Relaxed structures from a DFT study of AlMe2Cl adsorbed on hydroxylated MgO(111), with 13.1 bridging OH per nm²

They can include metastable forms and reference structures, such as a clean host or a free molecule. Learned potentials proposed many of the starting structures, and made any amorphous part.

A slab (AlC2ClH30Mg36O48), relaxed in r2SCAN+rVV10 with the first 36 atoms held:
118
Lattice="10.2758 0 0 -5.1379 8.8991 0 0 0 30" pbc="T T F"
H 0.854 1.482 5
H 5.992 1.482 5
H 3.423 2.966 5
H 8.561 2.966 5
H 0.854 4.449 5
H 5.992 4.449 5
H -1.714 5.932 5
H 3.423 5.932 5
H 0.854 7.415 5
H 5.992 7.415 5
H -1.714 8.898 5
H 3.424 8.898 5
O 0.855 1.48 5.954
O 5.993 1.48 5.954
O 3.424 2.963 5.954
O 8.562 2.963 5.954
O 0.855 4.446 5.954
O 5.993 4.446 5.954
O -1.714 5.929 5.954
O 3.424 5.929 5.954
O 0.855 7.412 5.954
O 5.993 7.412 5.954
O -1.714 8.896 5.954
O 3.424 8.896 5.954
Mg 2.567 1.48 7.016
Mg 7.705 1.48 7.016
Mg -0.002 2.963 7.016
Mg 5.136 2.963 7.016
Mg 2.567 4.446 7.016
Mg 7.705 4.446 7.016
Mg -0.002 5.93 7.016
Mg 5.136 5.93 7.016
Mg -2.57 7.413 7.016
Mg 2.567 7.413 7.016
Mg -0.002 8.896 7.016
Mg 5.136 8.896 7.016
O 4.283 1.476 8.238
O 9.417 1.479 8.232
O 1.712 2.962 8.228
O 6.849 2.964 8.233
O 4.281 4.447 8.233
O -0.857 4.45 8.234
O 1.712 5.931 8.237
O 6.847 5.931 8.233
O -0.857 7.415 8.235
O 4.274 7.413 8.241
O -3.428 8.895 8.233
O 1.712 8.895 8.239
Mg 5.993 1.49 9.447
Mg 3.424 2.96 9.448
Mg 8.56 2.963 9.449
Mg 0.852 4.432 9.432
Mg -1.722 5.93 9.444
Mg 3.43 5.928 9.443
Mg 0.856 7.417 9.441
Mg -1.719 8.897 9.449
Mg 8.566 0.001 9.451
Mg 0.854 1.477 9.451
Mg 5.993 4.449 9.454
Mg 5.993 7.413 9.455
O -0.002 2.963 10.646
O 2.569 4.438 10.638
O -2.568 7.409 10.65
O 2.569 1.478 10.653
O 7.705 1.488 10.652
O 5.135 2.966 10.658
O -2.571 4.451 10.655
O 0.007 5.95 10.66
O 5.129 5.933 10.666
O 2.543 7.407 10.698
O 0.015 8.88 10.679
O 5.134 8.894 10.659
Mg 1.698 5.854 11.799
Mg 6.849 0.053 11.854
Mg -0.856 1.482 11.892
Mg 4.274 1.495 11.889
Mg 1.703 2.952 11.894
Mg 6.845 2.981 11.897
Mg -0.863 4.438 11.874
Mg 4.275 4.457 11.883
Mg -3.41 5.935 11.906
Mg -0.868 7.408 11.853
Mg 4.296 7.419 11.894
Mg -3.417 8.894 11.895
O 0.854 1.468 12.942
O 5.989 1.487 12.932
O 3.42 2.982 12.938
O 8.557 2.965 12.94
O 0.853 4.449 12.9
O 5.976 4.466 12.945
O -1.675 5.948 12.928
O -4.281 7.414 12.944
O -1.678 8.879 12.901
O 3.398 8.885 12.93
O 3.348 5.975 12.951
O 0.985 7.438 13.305
H 1.951 7.27 13.391
H 0.759 4.572 13.849
H 8.574 0.044 13.884
H 0.862 1.512 13.896
H 5.99 1.478 13.887
H 3.378 2.943 13.891
H -1.651 3.034 13.89
H 6.035 4.447 13.898
H 3.422 5.755 13.879
H -1.56 5.86 13.878
H -4.246 7.424 13.898
H -1.654 8.877 13.857
Al 0.661 7.575 15.13
H 4.483 0.971 15.422
H 3.281 7.35 15.5
H -1.741 8.501 15.705
Cl -0.039 5.567 15.765
C -0.702 8.84 15.793
H 7.857 0.083 15.859
C 2.443 7.92 15.917
H 4.617 0.005 16.873
H 2.419 7.684 16.986

A slab (AlC2ClH30Mg36O48), relaxed in r2SCAN+rVV10 with the first 36 atoms held:
118
Lattice="10.2758 0 0 -5.1379 8.8991 0 0 0 30" pbc="T T F"
H 0.854 1.482 5
H 5.992 1.482 5
H 3.423 2.966 5
H 8.561 2.966 5
H 0.854 4.449 5
H 5.992 4.449 5
H -1.714 5.932 5
H 3.423 5.932 5
H 0.854 7.415 5
H 5.992 7.415 5
H -1.714 8.898 5
H 3.424 8.898 5
O 0.855 1.48 5.954
O 5.993 1.48 5.954
O 3.424 2.963 5.954
O 8.562 2.963 5.954
O 0.855 4.446 5.954
O 5.993 4.446 5.954
O -1.714 5.929 5.954
O 3.424 5.929 5.954
O 0.855 7.412 5.954
O 5.993 7.412 5.954
O -1.714 8.896 5.954
O 3.424 8.896 5.954
Mg 2.567 1.48 7.016
Mg 7.705 1.48 7.016
Mg -0.002 2.963 7.016
Mg 5.136 2.963 7.016
Mg 2.567 4.446 7.016
Mg 7.705 4.446 7.016
Mg -0.002 5.93 7.016
Mg 5.136 5.93 7.016
Mg -2.57 7.413 7.016
Mg 2.567 7.413 7.016
Mg -0.002 8.896 7.016
Mg 5.136 8.896 7.016
O -0.856 1.484 8.239
O 4.282 1.479 8.233
O 1.71 2.963 8.239
O 6.848 2.961 8.231
O -0.857 4.446 8.236
O 4.275 4.446 8.238
O 1.711 5.928 8.236
O 6.846 5.931 8.228
O -0.855 7.411 8.235
O 4.279 7.414 8.233
O -3.427 8.897 8.232
O 1.712 8.898 8.235
Mg 0.855 1.474 9.45
Mg 3.432 2.958 9.447
Mg 8.556 2.957 9.441
Mg 0.859 4.444 9.439
Mg 5.988 4.446 9.448
Mg -1.726 5.941 9.429
Mg 0.858 7.419 9.447
Mg 5.994 1.479 9.455
Mg 3.427 5.932 9.45
Mg 5.989 7.414 9.451
Mg -1.713 8.897 9.45
Mg 3.424 8.895 9.455
O 2.575 1.476 10.646
O 7.694 4.447 10.628
O -2.57 7.413 10.647
O 10.273 -0.001 10.658
O 7.713 1.485 10.668
O 0.005 2.986 10.692
O 5.139 2.963 10.659
O 2.546 4.442 10.681
O 0.011 5.915 10.662
O 5.132 5.928 10.657
O 2.563 7.412 10.652
O 0.002 8.892 10.661
Mg 1.758 2.932 11.85
Mg -0.922 4.498 11.781
Mg 4.297 1.478 11.897
Mg 9.415 1.464 11.902
Mg 6.866 2.961 11.885
Mg 4.3 4.444 11.902
Mg 1.713 5.936 11.852
Mg 6.843 5.941 11.888
Mg -0.869 7.423 11.89
Mg 4.272 7.403 11.896
Mg -3.429 8.892 11.885
Mg 1.708 8.881 11.903
O 3.42 0.008 12.94
O 0.86 1.5 12.924
O 6.018 1.482 12.944
O 3.432 2.966 12.93
O 6.021 4.439 12.94
O -1.711 5.932 12.895
O 3.388 5.901 12.915
O 0.845 7.365 12.929
O 5.982 7.417 12.939
O 3.419 8.887 12.945
O -1.629 3.012 12.955
H 0.132 3.567 13.347
O 0.798 4.294 13.292
H -1.636 5.8 13.845
H 0.97 1.466 13.874
H 5.992 1.484 13.898
H 3.379 2.935 13.883
H 8.45 3.159 13.884
H 6.037 4.481 13.894
H 3.346 5.958 13.868
H 0.823 7.331 13.883
H -4.251 7.394 13.893
H -1.723 8.84 13.893
H 3.442 8.895 13.9
Al 1.062 4.462 15.117
H 2.15 6.913 15.34
H 2.417 2.185 15.491
H 0.692 1.981 15.804
Cl -1.019 4.844 15.811
H 3.278 5.639 15.805
C 2.216 5.916 15.787
C 1.525 2.693 15.877
H 1.938 6.041 16.84
H 1.696 2.818 16.952

The free adsorbate (AlC2ClH6), relaxed in r2SCAN+rVV10:
10
AlC2ClH6
Al 0.384 0.444 0.022
C 1.119 -1.348 0.042
H 1.901 -1.452 0.798
H 1.59 -1.577 -0.919
H 0.363 -2.115 0.224
C -1.491 0.921 -0.068
H -2.122 0.093 -0.397
H -1.661 1.77 -0.734
H -1.851 1.228 0.919
Cl 1.768 2.036 0.113
